Relaxed structures: Cmc21 Rb2Se3(010) on Fm-3m NaCl(100)

1 cell of Rb2Se3(010) on 4 of NaCl(100), with [001] along [011]; the film is strained by +0.5% and −0.4% in the plane and +0.2% along its normal. The learned potential PET-MAD placed the film on the substrate, for up to three pairs of terminations. DFT then relaxed up to 6 Å on each side of the interface, with the rest of the substrate held and the rest of the film rigid, and the same atoms of each slab alone.

The interface (28 Cl, 28 Na, 20 Rb and 30 Se atoms), relaxed in r2SCAN+rVV10:
106
Lattice="7.8509 0 0 0 7.8509 0 0 0 60.48" pbc="T T F"
Cl 1.966 1.96 7.898
Cl 5.891 1.96 7.898
Cl 1.966 5.886 7.898
Cl 5.891 5.886 7.898
Na 0.003 3.925 8.004
Na 3.929 3.925 8.004
Na 0.003 7.85 8.004
Na 3.929 7.85 8.004
Cl 0.003 -0.001 10.743
Cl 3.928 -0.001 10.743
Na 1.974 1.968 10.712
Na 5.899 1.968 10.712
Cl 0.003 3.925 10.743
Cl 3.928 3.925 10.743
Na 1.974 5.893 10.712
Na 5.899 5.893 10.712
Na 0 0 13.51
Na 3.926 0 13.51
Cl 1.963 1.963 13.51
Cl 5.888 1.963 13.51
Na 0 3.926 13.51
Na 3.926 3.926 13.51
Cl 1.963 5.888 13.51
Cl 5.888 5.888 13.51
Cl 0 0 16.286
Cl 3.926 0 16.286
Na 1.963 1.963 16.286
Na 5.888 1.963 16.286
Cl 0 3.926 16.286
Cl 3.926 3.926 16.286
Na 1.963 5.888 16.286
Na 5.888 5.888 16.286
Na 0 0 19.062
Na 3.926 0 19.062
Cl 1.963 1.963 19.062
Cl 5.888 1.963 19.062
Na 0 3.926 19.062
Na 3.926 3.926 19.062
Cl 1.963 5.888 19.062
Cl 5.888 5.888 19.062
Na 5.928 1.966 21.825
Cl 3.931 3.934 21.77
Na 1.921 5.892 21.815
Cl 3.931 7.849 21.77
Cl 7.848 0.003 21.931
Na 1.929 1.966 21.893
Cl 7.849 3.929 21.931
Na 5.929 5.891 21.909
Na 3.929 0.003 24.383
Na 3.928 3.934 24.383
Cl 5.856 1.969 24.612
Cl 1.982 5.894 24.587
Cl 2.078 1.968 24.739
Cl 5.778 5.894 24.842
Na 0.01 0.032 24.994
Na 0.011 3.906 24.994
Rb 2.749 5.903 27.631
Rb 4.968 1.976 27.676
Se 0.015 0.082 28.106
Se 0.015 3.869 28.103
Se 1.358 1.976 28.653
Se 5.398 5.905 29.681
Se 4.014 4.028 30.238
Se 4.009 7.778 30.238
Rb 0.982 5.895 30.852
Rb 6.765 1.971 31.049
Rb 2.782 1.983 32.783
Rb 4.982 5.908 33.006
Se 0.052 4.02 33.711
Se 0.095 7.778 33.7
Se 1.456 5.887 34.234
Se 5.38 1.966 35.064
Se 3.978 0.099 35.588
Se 4.017 3.855 35.599
Rb 1.056 1.983 36.293
Rb 6.707 5.909 36.511
Rb 2.782 5.908 38.202
Rb 4.982 1.982 38.425
Se 0.052 0.095 39.13
Se 0.095 3.853 39.119
Se 1.456 1.962 39.653
Se 5.38 5.892 40.482
Se 3.978 4.024 41.007
Se 4.017 7.781 41.018
Rb 1.056 5.908 41.711
Rb 6.707 1.983 41.93
Rb 2.782 1.983 43.62
Rb 4.982 5.908 43.843
Se 0.052 4.02 44.549
Se 0.095 7.778 44.537
Se 1.456 5.887 45.071
Se 5.38 1.966 45.901
Se 3.978 0.099 46.425
Se 4.017 3.855 46.436
Rb 1.056 1.983 47.13
Rb 6.707 5.909 47.349
Rb 2.817 5.901 49.02
Rb 4.947 1.974 49.226
Se 0.072 0.093 50.003
Se 0.072 3.869 50.002
Se 1.462 1.981 50.514
Se 5.351 5.913 51.388
Se 3.98 4.019 51.858
Se 3.977 7.803 51.871
Rb 1.239 5.902 52.496
Rb 6.544 1.976 52.591

The strained slab of Cmc21 Rb2Se3(010) alone (20 Rb and 30 Se atoms), relaxed in r2SCAN+rVV10:
50
Lattice="7.8509 0 0 0 7.8509 0 0 0 38.4" pbc="T T F"
Rb 2.636 5.901 6.705
Rb 5.135 1.976 6.781
Se 0.039 0.093 7.399
Se 0.035 3.864 7.395
Se 1.431 1.981 7.858
Se 5.397 5.903 8.788
Se 3.992 4.022 9.289
Se 3.989 7.782 9.288
Rb 1.011 5.896 10.027
Rb 6.751 1.97 10.218
Rb 2.777 1.981 11.915
Rb 4.977 5.906 12.138
Se 0.047 4.018 12.843
Se 0.09 7.776 12.832
Se 1.451 5.885 13.366
Se 5.375 1.964 14.196
Se 3.973 0.097 14.72
Se 4.013 3.853 14.731
Rb 1.052 1.981 15.425
Rb 6.702 5.907 15.643
Rb 2.777 5.906 17.334
Rb 4.977 1.98 17.557
Se 0.047 0.093 18.262
Se 0.09 3.851 18.25
Se 1.451 1.96 18.785
Se 5.375 5.89 19.614
Se 3.973 4.022 20.139
Se 4.013 7.779 20.15
Rb 1.052 5.906 20.843
Rb 6.702 1.981 21.062
Rb 2.777 1.981 22.753
Rb 4.977 5.906 22.975
Se 0.047 4.018 23.681
Se 0.09 7.776 23.669
Se 1.451 5.885 24.203
Se 5.375 1.964 25.033
Se 3.973 0.097 25.557
Se 4.013 3.853 25.568
Rb 1.052 1.981 26.262
Rb 6.702 5.907 26.481
Rb 2.812 5.899 28.151
Rb 4.942 1.972 28.358
Se 0.067 0.091 29.135
Se 0.068 3.867 29.134
Se 1.457 1.979 29.646
Se 5.346 5.911 30.52
Se 3.975 4.016 30.99
Se 3.972 7.801 31.003
Rb 1.234 5.9 31.628
Rb 6.539 1.974 31.723
